Relaxed structures from a DFT study of the C11b WSi2(110) / about 10 Å of melt-quenched TiN / C11b WSi2(110) junction

They can include metastable forms and reference structures, such as a clean host or a free molecule. Learned potentials proposed many of the starting structures, and made any amorphous part.

One of the parted halves (50 Si and 25 W atoms), relaxed in r2SCAN with the first 30 atoms held:
75
Lattice="7.8511 0 0 -3.8469 11.2863 0 0 0 44" pbc="T T F"
W 1.971 1.129 6.5
Si 4.582 1.139 6.5
Si 7.211 1.118 6.5
Si 0.672 3.396 6.5
Si 3.301 3.376 6.5
W 5.912 3.386 6.5
Si -0.609 5.633 6.5
W 2.002 5.643 6.5
Si 4.613 5.653 6.5
W -1.908 7.9 6.5
Si 0.703 7.911 6.5
Si 3.332 7.89 6.5
Si -0.578 10.147 6.5
Si -3.206 10.168 6.5
W 2.034 10.158 6.5
W 0 0 8.771
Si 2.611 0.01 8.771
Si 1.33 2.247 8.771
W 3.941 2.257 8.771
Si 6.552 2.267 8.771
W 0.031 4.514 8.771
Si 2.643 4.525 8.771
Si 5.271 4.504 8.771
Si -1.267 6.782 8.771
Si 1.362 6.762 8.771
W 3.973 6.772 8.771
Si -2.548 9.019 8.771
W 0.063 9.029 8.771
Si 2.674 9.039 8.771
Si 1.393 11.276 8.771
W 1.969 1.129 11.026
Si 4.585 1.132 11.043
Si 7.205 1.126 11.043
Si 0.675 3.39 11.043
Si 3.295 3.383 11.043
W 5.911 3.387 11.027
Si -0.614 5.641 11.043
W 2.001 5.644 11.027
Si 4.616 5.647 11.043
W -1.909 7.901 11.026
Si 0.706 7.904 11.043
Si 3.327 7.898 11.043
Si -3.203 10.162 11.043
Si -0.583 10.155 11.043
W 2.032 10.158 11.026
Si 2.61 0.01 13.33
W 7.849 0.002 13.275
Si 1.327 2.25 13.33
W 3.939 2.259 13.276
Si 6.551 2.267 13.33
W 0.03 4.516 13.276
Si 2.642 4.525 13.33
Si 5.268 4.508 13.33
Si -1.268 6.782 13.33
Si 1.358 6.765 13.33
W 3.971 6.774 13.276
Si -2.552 9.022 13.33
W 0.061 9.031 13.275
Si 2.673 9.039 13.33
Si 1.39 11.279 13.33
W 1.968 1.13 15.461
W 5.91 3.388 15.461
W 2 5.646 15.461
W -1.91 7.903 15.461
W 2.03 10.16 15.461
Si 7.224 1.092 15.615
Si 4.564 1.169 15.614
Si 3.315 3.348 15.615
Si 0.654 3.427 15.614
Si -0.596 5.606 15.615
Si 4.595 5.685 15.615
Si 0.685 7.942 15.614
Si 3.346 7.864 15.614
Si -0.564 10.121 15.614
Si -3.224 10.199 15.614

One of the parted halves (40 N, 50 Si, 40 Ti and 25 W atoms), relaxed in r2SCAN with the first 30 atoms held:
155
Lattice="7.8511 0 0 -3.8469 11.2863 0 0 0 44" pbc="T T F"
Si -0.336 1.416 34.682
W 2.275 1.426 34.682
Si 4.886 1.436 34.682
Si 0.977 3.694 34.682
Si 3.605 3.673 34.682
W 6.216 3.683 34.682
Si -0.305 5.93 34.682
W 2.307 5.941 34.682
Si 4.918 5.951 34.682
W -1.603 8.198 34.682
Si 1.008 8.208 34.682
Si 3.637 8.188 34.682
Si -0.273 10.445 34.682
Si -2.902 10.465 34.682
W 2.338 10.455 34.682
W 0.305 0.297 36.953
Si 2.916 0.308 36.953
Si 5.544 0.287 36.953
Si 1.635 2.544 36.953
W 4.246 2.555 36.953
Si 6.857 2.565 36.953
W 0.336 4.812 36.953
Si 2.947 4.822 36.953
Si 5.576 4.802 36.953
Si -0.963 7.079 36.953
Si 1.666 7.059 36.953
W 4.277 7.069 36.953
Si -2.244 9.316 36.953
W 0.367 9.326 36.953
Si 2.979 9.337 36.953
N 3.587 5.701 17.105
N -1.402 4.456 17.195
N -1.434 8.028 17.174
Ti 5.433 1.125 17.387
Ti 4.556 7.375 17.443
N 3.896 9.113 17.622
Ti 0.322 8.728 17.741
N 1.185 10.594 17.654
N 2.301 0.413 17.936
Ti -0.836 6.185 17.959
N 1.022 7.023 18.037
Ti 2.043 5.301 18.145
Ti -2.162 9.847 18.111
Ti 4.742 4.586 18.191
N 7.062 1.211 18.427
Ti 2.937 2.247 18.384
Ti -0.559 3.361 18.437
Ti 2.955 10.421 18.707
N 5.317 6.417 19.216
N 0.201 4.975 19.327
Ti 0.107 11.199 19.332
Ti 0.959 0.915 19.398
N -0.522 9.261 19.433
N 3.102 4.193 19.45
N 5.788 3.365 19.725
N -3.077 10.196 19.86
N 3.058 1.475 20.184
Ti 0.973 6.834 20.155
Ti -1.928 8.068 20.366
Ti 3.646 6.291 20.507
N 2.348 8.183 20.528
N 1.848 10.931 20.545
Ti 6.39 1.623 20.561
Ti 1.359 3.973 20.657
Ti -1.432 5.144 20.665
Ti 4.143 3.228 21.003
N 0.428 1.898 21.07
Ti 0.646 9.173 21.215
Ti 3.488 9.737 21.274
N -0.652 7.097 21.541
N 1.999 5.844 21.704
N 4.67 5.032 21.803
Ti 2.144 1.021 21.904
N 4.574 8.009 21.904
N -0.283 4.303 21.954
N 5.354 1.988 22.259
N 2.515 2.945 22.332
N -0.546 10.622 22.266
Ti 5.097 0.009 22.536
Ti 0.377 5.966 22.837
Ti 2.623 7.595 22.785
N 2.017 9.468 22.809
N -3.316 10.931 22.773
Ti -2.044 9.524 22.89
Ti 0.552 2.997 22.972
Ti 3.005 4.736 23.035
Ti 5.316 6.501 23.105
Ti 5.576 2.335 24.188
N 1.171 7.448 24.241
N 5.685 4.393 24.333
N 1.239 4.455 24.28
N 3.63 6.248 24.287
N 5.592 0.293 24.482
N -2.025 8.242 24.455
Ti -0.053 0.31 24.567
N -0.296 2.288 24.663
Ti 1.776 9.524 24.757
N 2.003 0.603 25.082
Ti -0.533 4.316 25.287
Ti -0.37 7.701 25.313
Ti 4.209 7.788 25.398
Ti 1.919 2.505 25.518
Ti 1.844 5.92 25.506
N 3.631 9.674 25.54
N 3.993 2.575 25.558
Ti 4.359 4.588 25.647
Ti 3.994 0.48 25.738
N 0.005 9.645 25.676
Ti -1.953 10.073 25.804
N -0.121 5.989 26.248
Si 3.079 9.451 27.369
Si 5.645 0.292 27.841
W 4.2 2.531 27.762
Si 6.853 2.588 27.808
Si 2.862 4.828 27.778
Si -0.953 7.043 27.789
W 0.359 9.342 27.784
W 0.328 4.827 27.944
Si 5.601 4.803 27.862
W 4.303 7.027 27.925
Si 1.757 7.184 27.911
W 0.295 0.306 28.038
Si 2.823 0.287 27.968
Si 1.53 2.54 27.991
Si -2.359 9.259 28.077
Si 4.888 1.436 30.083
Si 3.604 3.672 30.089
W 6.207 3.683 30.144
W 2.308 5.93 30.145
Si 4.923 5.938 30.125
Si -0.297 5.95 30.132
Si 1.022 8.222 30.108
Si 3.612 8.207 30.109
Si -0.269 10.441 30.113
Si -0.356 1.432 30.16
W 2.294 1.435 30.171
Si 0.979 3.685 30.198
W -1.587 8.206 30.176
Si -2.935 10.464 30.178
W 2.298 10.474 30.186
W 0.305 0.305 32.427
Si 2.923 0.301 32.42
Si 5.535 0.291 32.385
Si 1.636 2.549 32.43
W 4.244 2.559 32.42
Si 6.849 2.562 32.424
W 0.33 4.814 32.421
Si 2.955 4.821 32.408
Si 5.569 4.805 32.405
Si -0.959 7.073 32.429
Si 1.667 7.064 32.4
W 4.278 7.072 32.412
Si -2.243 9.318 32.41
W 0.363 9.32 32.43
Si 2.977 9.333 32.417

One of the parted halves (40 N, 50 Si, 40 Ti and 25 W atoms), relaxed in r2SCAN with the first 30 atoms held:
155
Lattice="7.8511 0 0 -3.8469 11.2863 0 0 0 44" pbc="T T F"
W 1.971 1.129 6.5
Si 4.582 1.139 6.5
Si 7.211 1.118 6.5
Si 0.672 3.396 6.5
Si 3.301 3.376 6.5
W 5.912 3.386 6.5
Si -0.609 5.633 6.5
W 2.002 5.643 6.5
Si 4.613 5.653 6.5
W -1.908 7.9 6.5
Si 0.703 7.911 6.5
Si 3.332 7.89 6.5
Si -0.578 10.147 6.5
Si -3.206 10.168 6.5
W 2.034 10.158 6.5
W 0 0 8.771
Si 2.611 0.01 8.771
Si 1.33 2.247 8.771
W 3.941 2.257 8.771
Si 6.552 2.267 8.771
W 0.031 4.514 8.771
Si 2.643 4.525 8.771
Si 5.271 4.504 8.771
Si -1.267 6.782 8.771
Si 1.362 6.762 8.771
W 3.973 6.772 8.771
Si -2.548 9.019 8.771
W 0.063 9.029 8.771
Si 2.674 9.039 8.771
Si 1.393 11.276 8.771
W 1.972 1.123 11.041
Si 4.589 1.129 11.035
Si 7.213 1.114 11.034
Si 0.675 3.388 11.011
Si 3.3 3.379 11.038
W 5.909 3.389 11.032
Si -0.614 5.635 11.029
W 1.992 5.641 11.031
Si 4.605 5.656 11.027
W -1.903 7.913 11.033
Si 0.711 7.912 11.029
Si -3.206 10.164 11.036
Si 3.324 7.897 11.07
Si -0.575 10.15 11.051
W 2.034 10.159 11.058
Si 2.639 0.009 13.337
W 3.947 2.243 13.29
Si 1.351 2.252 13.304
Si 6.564 2.266 13.276
W 0.042 4.506 13.262
Si 2.645 4.542 13.309
Si 5.232 4.529 13.314
Si -1.307 6.811 13.25
Si 1.342 6.779 13.33
W 3.95 6.804 13.267
Si -2.564 9.022 13.335
W 0.061 9.027 13.349
W -3.82 11.284 13.331
Si 2.68 9.035 13.398
Si 1.411 11.277 13.368
Si -0.878 5.592 15.249
Si 7.187 1.176 15.482
Si 3.338 3.364 15.473
W 5.927 3.357 15.462
W 1.918 5.636 15.51
Si -0.481 10.129 15.519
W 2.01 1.182 15.604
Si 0.649 3.385 15.619
W -1.949 7.831 15.632
Si 3.309 7.758 15.645
Si -3.07 10.199 15.571
Si 4.608 1.192 15.679
Si 0.664 7.85 15.685
W 2.124 10.151 15.706
Si 4.441 5.523 16.002
N 1.125 4.423 17.076
Ti -0.303 5.92 17.564
Ti -0.014 0.39 17.705
N -2.013 7.408 17.685
N 1.801 1.28 17.812
N 4.125 5.207 17.764
Ti 4.423 9.026 17.812
Ti -0.885 10.807 17.836
N 2.657 10.194 17.852
Ti 1.718 8.327 18.006
Ti 5.285 3.738 18.116
Ti 0.478 3.019 18.353
Ti 2.221 5.156 18.628
N 4.264 0.479 19.025
N -1.01 4.453 19.032
Ti 4.576 6.619 19.035
N 0.837 6.666 19.081
Ti -0.913 8.113 19.09
N 0.489 9.396 19.133
N -2.193 9.937 19.225
N 7.211 1.496 19.336
Ti 3.023 1.839 19.297
N 3.346 8.143 19.315
Ti 1.935 10.72 19.632
N 1.781 3.534 19.67
N 4.565 3.047 19.755
N 3.293 5.665 20.376
Ti -0.509 5.861 20.497
N -1.995 7.152 20.516
Ti -0.687 10.538 20.571
Ti 0.534 0.8 20.732
Ti 6.368 2.998 20.717
Ti 2.158 7.227 20.667
Ti -3.073 9.016 20.869
Ti 3.212 3.825 20.969
N 2.642 1.102 21.202
N 3.499 10.565 21.165
N 0.932 10.189 21.645
Ti 4.643 6.123 21.753
N -1.31 4.651 21.892
N 0.186 2.236 21.956
N 0.571 6.78 21.997
N 5.44 2.113 22.213
N -1.76 9.738 22.157
N 3.445 7.762 22.365
Ti 4.455 0.615 22.718
Ti 0.648 4.059 22.707
Ti -0.12 8.701 22.659
Ti 2.529 9.725 22.715
N 2.817 3.804 22.905
Ti 1.906 1.744 23.061
Ti 5.002 3.775 23.179
Ti -0.97 6.045 23.42
Ti 7.038 1.74 23.624
Ti 1.819 6.918 23.585
N 4.938 5.644 23.697
N 6.024 0.019 23.866
N -1.485 7.922 23.96
Ti 4.44 7.489 24.132
N 0.837 0.499 24.265
Ti -2.154 9.978 24.257
N 1.175 8.658 24.37
N 3.483 1.077 24.508
N 0.894 2.961 24.463
N 0.624 5.538 24.463
Ti 2.362 4.43 24.763
N 5.818 3.204 24.971
N 3.985 9.287 25.106
Ti 0.612 10.566 25.172
N 3.107 6.395 25.309
Ti -0.398 4.121 25.373
Ti -0.406 8.002 25.519
Ti 3.342 11.12 25.5
Ti 4.68 4.895 25.61
Ti 1.922 1.81 25.65
Ti 4.695 1.964 25.848
Ti 2.522 8.179 25.807
N -1.006 9.7 25.86
N 3.308 3.304 26.179
N 5.525 0.216 26.447

One of the parted halves (40 N, 50 Si, 40 Ti and 25 W atoms, net moment 0.8 μB), relaxed in r2SCAN with the first 30 atoms held:
155
Lattice="7.8511 0 0 -3.8469 11.2863 0 0 0 44" pbc="T T F"
W 1.971 1.129 6.5
Si 4.582 1.139 6.5
Si 7.211 1.118 6.5
Si 0.672 3.396 6.5
Si 3.301 3.376 6.5
W 5.912 3.386 6.5
Si -0.609 5.633 6.5
W 2.002 5.643 6.5
Si 4.613 5.653 6.5
W -1.908 7.9 6.5
Si 0.703 7.911 6.5
Si 3.332 7.89 6.5
Si -0.578 10.147 6.5
Si -3.206 10.168 6.5
W 2.034 10.158 6.5
W 0 0 8.771
Si 2.611 0.01 8.771
Si 1.33 2.247 8.771
W 3.941 2.257 8.771
Si 6.552 2.267 8.771
W 0.031 4.514 8.771
Si 2.643 4.525 8.771
Si 5.271 4.504 8.771
Si -1.267 6.782 8.771
Si 1.362 6.762 8.771
W 3.973 6.772 8.771
Si -2.548 9.019 8.771
W 0.063 9.029 8.771
Si 2.674 9.039 8.771
Si 1.393 11.276 8.771
W 1.972 1.124 11.041
Si 4.589 1.13 11.035
Si 7.213 1.114 11.034
Si 0.676 3.388 11.011
Si 3.3 3.379 11.038
W 5.91 3.389 11.032
Si -0.614 5.635 11.029
W 1.992 5.641 11.031
Si 4.605 5.656 11.027
W -1.903 7.914 11.033
Si 0.712 7.912 11.029
Si -3.205 10.164 11.036
Si 3.324 7.897 11.07
Si -0.575 10.15 11.051
W 2.034 10.159 11.058
Si 2.639 0.01 13.336
W 3.948 2.244 13.29
Si 1.352 2.253 13.305
Si 6.565 2.266 13.276
W 0.043 4.507 13.262
Si 2.646 4.543 13.309
Si 5.233 4.53 13.314
Si -1.306 6.812 13.25
Si 1.342 6.78 13.33
W 3.95 6.804 13.267
Si -2.563 9.023 13.335
W 0.062 9.028 13.348
W -3.819 11.285 13.331
Si 2.681 9.036 13.398
Si 1.412 11.278 13.368
Si -0.877 5.594 15.249
Si 7.189 1.178 15.484
Si 3.339 3.366 15.472
W 5.928 3.359 15.462
W 1.919 5.638 15.51
Si -0.48 10.13 15.516
W 2.012 1.183 15.603
Si 0.651 3.386 15.62
W -1.948 7.832 15.632
Si 3.31 7.759 15.644
Si -3.068 10.2 15.572
Si 4.609 1.193 15.68
Si 0.665 7.851 15.686
W 2.124 10.152 15.707
Si 4.442 5.524 16.002
N 1.127 4.423 17.076
Ti -0.3 5.92 17.565
Ti -0.009 0.39 17.708
N -2.013 7.408 17.686
N 1.805 1.284 17.809
N 4.125 5.208 17.764
Ti 4.425 9.026 17.812
Ti -0.881 10.807 17.832
N 2.661 10.195 17.853
Ti 1.72 8.328 18.006
Ti 5.286 3.741 18.116
Ti 0.478 3.02 18.354
Ti 2.221 5.157 18.63
N 4.267 0.482 19.024
N -1.008 4.454 19.032
Ti 4.576 6.62 19.036
N 0.837 6.667 19.082
Ti -0.912 8.114 19.092
N 0.487 9.399 19.124
N -2.193 9.939 19.22
N 7.217 1.5 19.338
Ti 3.027 1.841 19.292
N 3.347 8.146 19.319
Ti 1.935 10.721 19.634
N 1.781 3.533 19.674
N 4.57 3.048 19.757
N 3.292 5.664 20.377
Ti -0.512 5.863 20.499
N -1.997 7.153 20.52
Ti -0.686 10.541 20.562
Ti 0.541 0.804 20.735
Ti 6.373 3.002 20.711
Ti 2.158 7.227 20.668
Ti -3.073 9.013 20.864
Ti 3.216 3.821 20.968
N 2.654 1.107 21.213
N 3.506 10.568 21.164
N 0.937 10.191 21.634
Ti 4.64 6.12 21.755
N -1.317 4.655 21.893
N 0.194 2.232 21.966
N 0.563 6.796 21.993
N 5.454 2.112 22.215
N -1.757 9.743 22.156
N 3.438 7.766 22.368
Ti 4.453 0.623 22.702
Ti 0.652 4.066 22.701
Ti -0.12 8.717 22.654
Ti 2.533 9.736 22.702
N 2.824 3.788 22.908
Ti 1.925 1.763 23.056
Ti 5.002 3.772 23.177
Ti -0.974 6.061 23.416
Ti 7.043 1.751 23.63
Ti 1.81 6.933 23.589
N 4.937 5.642 23.702
N 6.034 0.019 23.859
N -1.486 7.926 23.96
Ti 4.438 7.493 24.127
Ti -2.165 9.975 24.243
N 0.847 0.504 24.276
N 0.618 5.522 24.426
N 1.163 8.67 24.385
N 3.498 1.098 24.5
N 0.889 2.976 24.476
Ti 2.357 4.44 24.755
N 5.829 3.208 24.96
N 3.971 9.278 25.101
Ti 0.602 10.6 25.157
N 3.095 6.407 25.299
Ti -0.398 4.136 25.41
Ti -0.404 8.027 25.525
Ti 3.349 11.117 25.501
Ti 4.689 4.903 25.612
Ti 1.901 1.807 25.66
Ti 4.69 1.985 25.846
Ti 2.508 8.179 25.831
N -1.008 9.725 25.848
N 3.309 3.319 26.166
N 5.522 0.238 26.432

One of the parted halves (40 N, 50 Si, 40 Ti and 25 W atoms, net moment 3.6 μB), relaxed in r2SCAN with the first 30 atoms held:
155
Lattice="7.8511 0 0 -3.8469 11.2863 0 0 0 44" pbc="T T F"
W 1.971 1.129 6.5
Si 4.582 1.139 6.5
Si 7.211 1.118 6.5
Si 0.672 3.396 6.5
Si 3.301 3.376 6.5
W 5.912 3.386 6.5
Si -0.609 5.633 6.5
W 2.002 5.643 6.5
Si 4.613 5.653 6.5
W -1.908 7.9 6.5
Si 0.703 7.911 6.5
Si 3.332 7.89 6.5
Si -0.578 10.147 6.5
Si -3.206 10.168 6.5
W 2.034 10.158 6.5
W 0 0 8.771
Si 2.611 0.01 8.771
Si 1.33 2.247 8.771
W 3.941 2.257 8.771
Si 6.552 2.267 8.771
W 0.031 4.514 8.771
Si 2.643 4.525 8.771
Si 5.271 4.504 8.771
Si -1.267 6.782 8.771
Si 1.362 6.762 8.771
W 3.973 6.772 8.771
Si -2.548 9.019 8.771
W 0.063 9.029 8.771
Si 2.674 9.039 8.771
Si 1.393 11.276 8.771
W 1.972 1.123 11.041
Si 4.589 1.13 11.034
Si 7.214 1.114 11.034
Si 0.676 3.388 11.011
Si 3.301 3.379 11.038
W 5.91 3.389 11.032
Si -0.613 5.635 11.029
W 1.992 5.641 11.031
Si 4.606 5.656 11.027
W -1.903 7.914 11.033
Si 0.712 7.912 11.029
Si -3.205 10.164 11.036
Si 3.324 7.897 11.07
Si -0.574 10.15 11.051
W 2.034 10.159 11.058
Si 2.64 0.01 13.336
W 3.949 2.243 13.29
Si 1.352 2.253 13.304
Si 6.565 2.265 13.276
W 0.043 4.507 13.262
Si 2.647 4.542 13.309
Si 5.234 4.529 13.314
Si -1.305 6.811 13.251
Si 1.343 6.78 13.33
W 3.95 6.804 13.266
Si -2.563 9.022 13.335
W 0.062 9.027 13.348
W -3.819 11.284 13.331
Si 2.681 9.035 13.398
Si 1.412 11.278 13.368
Si -0.877 5.593 15.25
Si 7.189 1.177 15.484
Si 3.34 3.367 15.471
W 5.929 3.357 15.462
W 1.92 5.637 15.51
Si -0.482 10.128 15.515
W 2.013 1.182 15.603
Si 0.651 3.386 15.62
W -1.948 7.83 15.632
Si 3.31 7.759 15.645
Si -3.069 10.198 15.571
Si 4.609 1.193 15.681
Si 0.666 7.85 15.686
W 2.123 10.152 15.706
Si 4.444 5.524 16.002
N 1.13 4.423 17.076
Ti -0.294 5.92 17.564
Ti -0.005 0.391 17.708
N -2.01 7.409 17.686
N 1.811 1.282 17.809
N 4.128 5.209 17.765
Ti 4.431 9.027 17.814
Ti -0.872 10.806 17.832
N 2.667 10.194 17.852
Ti 1.725 8.328 18.006
Ti 5.292 3.744 18.115
Ti 0.486 3.018 18.354
Ti 2.226 5.155 18.632
N 4.275 0.483 19.027
N -1 4.453 19.033
Ti 4.58 6.621 19.037
N 0.842 6.667 19.082
Ti -0.908 8.113 19.092
N 0.49 9.4 19.12
N -2.187 9.939 19.22
N 7.225 1.501 19.34
Ti 3.034 1.842 19.289
N 3.352 8.146 19.32
Ti 1.94 10.719 19.634
N 1.79 3.531 19.674
N 4.579 3.049 19.757
N 3.297 5.663 20.379
Ti -0.507 5.863 20.498
N -1.992 7.153 20.52
Ti -0.68 10.542 20.56
Ti 0.551 0.803 20.736
Ti 6.383 2.999 20.704
Ti 2.162 7.226 20.669
Ti -3.066 9.011 20.865
Ti 3.224 3.818 20.969
N 2.665 1.109 21.22
N 3.513 10.568 21.162
N 0.944 10.188 21.63
Ti 4.644 6.121 21.756
N -1.313 4.657 21.893
N 0.204 2.228 21.97
N 0.566 6.802 21.991
N 5.464 2.111 22.212
N -1.753 9.745 22.158
N 3.441 7.769 22.369
Ti 4.458 0.625 22.698
Ti 0.652 4.065 22.699
Ti -0.118 8.723 22.655
Ti 2.54 9.737 22.693
N 2.83 3.778 22.905
Ti 1.935 1.764 23.056
Ti 5.028 3.772 23.178
Ti -0.968 6.066 23.415
Ti 7.051 1.753 23.631
Ti 1.811 6.938 23.588
N 4.939 5.641 23.704
N 6.041 0.016 23.857
N -1.483 7.928 23.964
Ti 4.44 7.492 24.128
Ti -2.16 9.973 24.246
N 0.855 0.506 24.29
N 0.627 5.516 24.414
N 1.166 8.67 24.391
N 3.512 1.105 24.498
N 0.889 2.976 24.48
Ti 2.364 4.438 24.742
N 5.84 3.213 24.966
N 3.977 9.276 25.101
Ti 0.607 10.603 25.157
N 3.097 6.409 25.301
Ti -0.384 4.137 25.413
Ti -0.4 8.03 25.527
Ti 3.35 11.107 25.488
Ti 4.688 4.908 25.613
Ti 1.912 1.814 25.671
Ti 4.693 1.988 25.842
Ti 2.512 8.179 25.837
N -1.003 9.727 25.852
N 3.323 3.334 26.166
N 5.53 0.246 26.431

One of the parted halves (50 Si and 25 W atoms), relaxed in r2SCAN with the first 30 atoms held:
75
Lattice="7.8511 0 0 -3.8469 11.2863 0 0 0 44" pbc="T T F"
Si 2.343 0.207 34.878
W 4.954 0.218 34.878
Si 7.565 0.228 34.878
W 1.044 2.475 34.878
Si 3.656 2.485 34.878
Si 6.284 2.465 34.878
Si -0.254 4.742 34.878
Si 2.374 4.722 34.878
W 4.986 4.732 34.878
Si -1.535 6.979 34.878
W 1.076 6.989 34.878
Si 3.687 7 34.878
W -2.834 9.247 34.878
Si 2.406 9.236 34.878
Si -0.223 9.257 34.878
Si 4.314 1.336 37.149
W 6.925 1.346 37.149
Si 1.685 1.356 37.149
Si 0.404 3.593 37.149
W 3.015 3.603 37.149
Si 5.626 3.614 37.149
W -0.895 5.861 37.149
Si 1.716 5.871 37.149
Si 4.345 5.85 37.149
Si -2.193 8.128 37.149
Si 0.435 8.108 37.149
W 3.046 8.118 37.149
Si -3.475 10.365 37.149
W -0.863 10.375 37.149
Si 1.748 10.385 37.149
Si 4.328 1.307 28.035
Si 1.668 1.385 28.035
Si 0.419 3.564 28.035
Si 5.609 3.642 28.035
Si 4.36 5.821 28.035
Si 1.699 5.9 28.034
Si 0.45 8.079 28.034
Si -2.211 8.157 28.034
Si -3.46 10.336 28.035
Si 1.73 10.414 28.035
W 6.923 1.346 28.188
W 3.014 3.603 28.188
W -0.896 5.86 28.188
W 3.045 8.118 28.188
W -0.865 10.375 28.188
Si 2.341 0.209 30.319
Si 7.565 0.226 30.319
Si 3.656 2.483 30.319
Si 6.282 2.466 30.319
Si -0.254 4.74 30.319
Si 2.372 4.723 30.319
Si -1.537 6.981 30.319
Si 3.687 6.998 30.319
Si 2.404 9.238 30.319
Si -0.223 9.255 30.319
W 4.953 0.218 30.374
W 1.043 2.475 30.374
W 4.985 4.732 30.374
W 1.075 6.989 30.373
W -2.835 9.246 30.373
Si 1.689 1.349 32.606
Si 4.309 1.343 32.606
W 6.924 1.346 32.623
Si 0.399 3.6 32.606
W 3.014 3.603 32.623
Si 5.63 3.607 32.606
W -0.895 5.861 32.623
Si 1.72 5.864 32.606
Si 4.34 5.857 32.606
Si -2.19 8.121 32.606
Si 0.43 8.115 32.606
W 3.046 8.118 32.623
Si -3.479 10.372 32.606
W -0.864 10.375 32.623
Si 1.751 10.378 32.606
